Relaxed structures from a DFT study of an O vacancy holding one H in amorphous Ga-Zn oxide (Ga:Zn = 5:1)

They can include metastable forms and reference structures, such as a clean host or a free molecule. Learned potentials proposed many of the starting structures, and made any amorphous part.

A periodic cell (Ga60HO101Zn12, charge +1), relaxed in r2SCAN:
174
Lattice="12.8622 0 0 0 12.8622 0 0 0 12.8622" pbc="T T T"
O 9.508 8.315 0.047
H 3.502 4.192 0.133
O 12.182 6.64 0.069
O 10.429 1.064 0.431
Ga 2.435 9.953 0.406
O 7.739 1.138 0.548
O 7.96 5.625 0.539
O 6.633 8.441 0.46
O 1.822 5.95 0.69
O 4.924 6.115 0.666
O 0.93 8.897 0.713
Ga 8.093 7.379 0.919
O 2.453 11.761 0.859
O 3.75 8.816 1.026
Ga 9.769 9.924 0.981
O 0.375 0.386 1.119
O 5.583 11.157 1.051
O 0.458 3.764 1.29
O 10.588 4.737 1.401
Ga 3.438 5.383 1.462
Ga 12.399 5.396 1.486
Ga 11.581 0.738 1.8
O 4.501 1.128 1.772
Ga 6.573 9.784 1.809
O 8.257 10.622 1.774
Ga 7.492 1.817 2.231
Zn 12.621 8.408 2.179
O 10.939 9.374 2.281
Zn 4.611 12.165 2.401
O 6.189 3.113 2.472
O 10.81 12.138 2.505
Ga 1.58 12.515 2.454
O 3.202 3.783 2.599
O 8.401 7.885 2.65
Ga 1.422 3.132 2.712
Ga 10.34 3.553 2.799
Ga 4.526 2.545 2.942
O 8.571 3.207 2.886
O 12.698 6.573 2.904
Zn 4.019 8.216 2.935
O 11.43 2.075 3.079
O 0.654 11.074 3.106
Zn 8.997 11.85 3.148
O 6.059 5.934 3.159
O 3.385 6.347 3.174
O 5.848 8.848 3.214
O 1.583 1.431 3.344
O 7.68 0.38 3.368
Ga 7.198 4.447 3.515
Ga 11.687 10.865 3.596
O 3.003 12.207 3.678
Ga 9.565 8.737 3.88
Ga 6.966 7.429 4.013
O 5.514 11.589 4.094
O 1.011 4.259 4.172
O 12.711 9.068 4.194
O 3.192 9.499 4.173
O 10.764 4.385 4.387
Ga 2.143 5.72 4.405
Ga 1.459 9.957 4.422
O 9.966 10.514 4.35
O 8.157 5.741 4.454
Ga 2.797 0.848 4.704
O 4.28 1.922 4.714
Ga 4.952 5.609 4.663
O 10.599 7.425 4.719
Ga 12.464 7.261 4.763
Zn 11.312 1.281 4.914
O 5.963 4.036 4.935
Ga 6.812 12.575 4.866
Ga 9.79 5.822 5.116
O 8.086 8.538 5.069
Ga 4.456 10.478 5.106
O 12.015 12.282 5.063
O 1.471 7.22 5.185
Ga 12.371 4.175 5.275
O 5.545 7.112 5.505
O 3.42 5.134 5.649
O 9.666 0.7 5.693
O 7.857 11.45 5.877
Ga 5.583 2.645 6.01
Zn 9.939 11.653 6.04
O 6.567 1.055 6.131
O 12.413 2.562 6.121
O 12.371 5.786 6.075
O 1.755 0.805 6.221
Ga 7.36 9.72 6.236
O 1.237 10.601 6.191
O 5.538 9.566 6.324
Ga 0.463 12.306 6.319
O 3.778 11.452 6.591
Ga 8.348 1.335 6.759
O 8.038 3.113 6.833
O 9.947 5.607 6.958
Ga 4.805 7.883 7.047
O 3.028 8.55 7.019
Ga 1.503 7.481 7.055
Ga 1.028 2.248 7.18
O 12.568 8.007 7.173
O 10.64 10.269 7.171
Ga 3.527 4.885 7.502
O 4.88 3.331 7.57
Zn 12.454 9.992 7.633
Ga 2.554 10.26 7.626
Ga 11.435 6.595 7.662
O 2.191 3.558 7.821
Ga 9.068 4.219 7.752
O 7.869 9.096 7.908
O 12.728 12.175 8.011
O 4.749 6.187 8.121
Ga 4.926 11.712 8.056
O 2.034 6.145 8.205
O 8.803 0.478 8.373
Ga 9.614 9.406 8.357
O 4.599 0.527 8.659
O 1.147 9.587 8.739
O 6.542 11.191 8.695
O 10.123 7.664 8.794
O 0.789 1.751 8.943
O 10.184 3.24 8.89
O 5.082 8.582 8.863
O 8.15 5.243 9.015
Ga 5.023 2.253 9.075
O 12.174 5.686 9.115
O 3.562 10.878 9.129
Ga 9.894 1.498 9.364
Ga 6.665 9.434 9.406
Ga 2.004 2.984 9.638
Zn 8.004 12.036 9.617
Ga 0.13 0.029 9.689
Ga 1.044 5.959 9.746
Ga 8.751 6.85 9.741
Ga 5.363 6.843 9.827
O 9.418 10.545 9.831
O 6.689 2.47 9.877
Ga 7.117 4.256 10.149
Zn 11.133 4.497 10.099
Zn 3.446 0.177 10.21
O 3.607 2.409 10.239
O 7.206 7.735 10.157
O 11.442 0.992 10.324
Ga 3.949 9.477 10.381
Ga 0.692 9.512 10.521
O 12.523 11.207 10.571
O 1.372 4.367 10.7
O 1.625 0.075 10.843
O 5.794 5.305 10.767
O 1.121 7.485 10.807
O 5.579 10.126 11.035
Ga 10.849 10.608 10.977
O 9.053 1.325 11.105
O 4.268 7.718 11.13
O 11.699 8.933 11.144
O 9.862 6.143 11.179
O 2.365 9.87 11.402
O 7.493 12.163 11.522
O 8.143 3.78 11.664
O 4.623 0.12 11.805
Ga 10.781 1.958 11.788
Ga 7.303 2.087 11.777
O 10.944 3.737 11.817
Ga 10.888 7.511 11.952
Ga 5.827 11.603 12.125
O 5.73 2.835 12.494
Ga 1.676 0.294 12.637
Zn 1.873 3.918 12.608
Ga 9.457 4.779 12.615
Ga 1.089 7.301 12.63
O 10.082 11.247 12.555
Ga 8.932 12.769 12.579
Ga 4.339 1.681 12.822
O 2.494 1.932 12.831
Zn 6.11 4.798 12.761
Ga 4.937 7.816 12.852

A periodic cell (Ga60HO101Zn12, charge +1), relaxed in HSE06:
174
Lattice="12.8622 0 0 0 12.8622 0 0 0 12.8622" pbc="T T T"
O 9.518 8.325 0.046
O 12.177 6.634 0.055
H 3.572 4.139 0.212
O 10.446 1.051 0.41
O 6.643 8.459 0.447
Ga 2.428 9.956 0.39
O 7.96 5.643 0.519
O 1.908 5.912 0.482
O 7.762 1.157 0.562
O 4.964 6.144 0.689
O 0.952 8.867 0.698
O 2.422 11.763 0.846
Ga 8.098 7.393 0.894
O 3.781 8.875 1.003
Ga 9.767 9.931 0.98
O 0.371 0.4 1.126
O 5.609 11.182 1.064
O 0.469 3.814 1.312
O 10.558 4.711 1.389
Ga 3.448 5.421 1.444
Ga 12.336 5.387 1.469
Ga 11.572 0.735 1.796
O 4.479 1.152 1.779
Ga 6.569 9.782 1.804
O 8.26 10.596 1.796
Zn 12.626 8.411 2.155
Ga 7.489 1.804 2.25
O 10.946 9.383 2.266
Zn 4.618 12.186 2.409
Ga 1.574 12.524 2.447
O 6.186 3.092 2.541
O 10.807 12.132 2.492
O 3.205 3.832 2.644
O 8.401 7.871 2.632
Ga 1.43 3.179 2.725
Ga 10.328 3.543 2.802
Ga 4.499 2.567 2.941
O 8.565 3.195 2.891
O 12.664 6.568 2.858
Zn 3.998 8.236 2.918
O 3.201 6.465 3.006
O 11.401 2.061 3.074
O 0.652 11.084 3.112
O 5.849 8.817 3.193
Zn 9 11.836 3.15
O 1.589 1.464 3.323
O 5.977 5.89 3.308
O 7.676 0.364 3.375
Ga 7.203 4.418 3.542
Ga 11.688 10.867 3.579
O 2.991 12.236 3.669
Ga 9.571 8.727 3.863
Ga 6.977 7.425 3.983
O 5.492 11.603 4.115
O 1.051 4.283 4.205
O 12.743 9.04 4.165
O 3.192 9.521 4.186
O 9.988 10.496 4.341
O 10.784 4.391 4.366
Ga 2.245 5.721 4.364
O 8.188 5.743 4.393
Ga 1.457 9.964 4.419
Ga 2.775 0.877 4.686
O 4.267 1.942 4.719
Ga 12.483 7.228 4.702
O 10.612 7.424 4.692
Zn 11.302 1.279 4.923
Ga 6.822 12.551 4.873
Ga 5.17 5.545 4.963
O 8.086 8.536 5.039
O 6.119 3.971 5.07
Ga 9.808 5.824 5.1
Ga 4.434 10.504 5.131
O 12.018 12.283 5.055
O 1.476 7.161 5.182
Ga 12.391 4.192 5.264
O 9.658 0.676 5.694
O 3.499 5.157 5.651
O 5.677 7.117 5.659
O 7.861 11.41 5.854
Ga 5.56 2.567 6.039
Zn 9.94 11.628 6.03
O 12.41 2.581 6.109
O 12.329 5.805 6.051
O 1.736 0.811 6.199
O 6.574 1.011 6.153
Ga 7.344 9.688 6.22
O 1.231 10.601 6.184
O 5.522 9.584 6.325
Ga 0.459 12.301 6.314
O 3.761 11.451 6.622
Ga 8.358 1.307 6.774
O 8.076 3.073 6.885
O 9.931 5.609 6.942
Ga 1.497 7.458 7.025
O 3.014 8.541 7.033
Ga 4.798 7.909 7.093
Ga 1.01 2.24 7.171
O 12.584 7.997 7.205
O 10.633 10.268 7.192
Ga 3.497 4.886 7.522
O 4.862 3.302 7.575
Ga 11.426 6.601 7.648
Zn 12.451 9.98 7.612
Ga 2.542 10.254 7.636
O 2.182 3.546 7.798
Ga 9.091 4.214 7.755
O 7.859 9.095 7.899
O 12.72 12.199 7.999
Ga 4.913 11.702 8.084
O 2.015 6.124 8.179
O 4.716 6.176 8.153
O 8.816 0.467 8.389
Ga 9.598 9.402 8.358
O 4.604 0.515 8.688
O 1.132 9.634 8.741
O 6.535 11.18 8.704
O 10.108 7.661 8.781
O 0.784 1.752 8.932
O 10.203 3.236 8.892
O 5.082 8.577 8.878
O 8.163 5.228 9.02
Ga 5.018 2.246 9.087
O 12.163 5.685 9.096
O 3.562 10.853 9.135
Ga 9.897 1.502 9.367
Ga 6.664 9.427 9.403
Ga 1.992 2.985 9.616
Zn 7.995 12.031 9.623
Ga 0.117 0.028 9.683
Ga 1.028 5.964 9.723
Ga 8.748 6.842 9.732
Ga 5.359 6.837 9.839
O 9.4 10.526 9.838
O 6.674 2.47 9.896
Ga 7.123 4.248 10.145
Zn 11.149 4.486 10.094
O 7.204 7.728 10.143
Zn 3.434 0.202 10.235
O 3.589 2.412 10.225
O 11.444 1.01 10.322
Ga 3.951 9.481 10.398
Ga 0.678 9.524 10.51
O 12.498 11.212 10.565
O 1.37 4.37 10.662
O 1.603 0.078 10.846
O 5.803 5.297 10.759
O 1.087 7.495 10.767
O 5.577 10.138 11.043
Ga 10.833 10.606 10.977
O 9.058 1.339 11.107
O 4.28 7.725 11.136
O 11.691 8.943 11.149
O 9.855 6.157 11.178
O 2.351 9.86 11.393
O 7.476 12.206 11.527
O 8.138 3.78 11.662
O 4.609 0.127 11.828
Ga 10.782 1.967 11.784
Ga 7.303 2.089 11.789
O 10.936 3.743 11.814
Ga 10.886 7.516 11.945
Ga 5.822 11.616 12.131
O 5.738 2.827 12.514
O 10.054 11.248 12.546
Ga 1.661 0.31 12.636
Zn 1.898 3.951 12.581
Ga 9.443 4.785 12.599
Ga 1.08 7.291 12.588
Ga 8.934 12.787 12.57
Zn 6.09 4.805 12.741
Ga 4.327 1.697 12.831
O 2.484 1.945 12.81
Ga 4.944 7.833 12.855
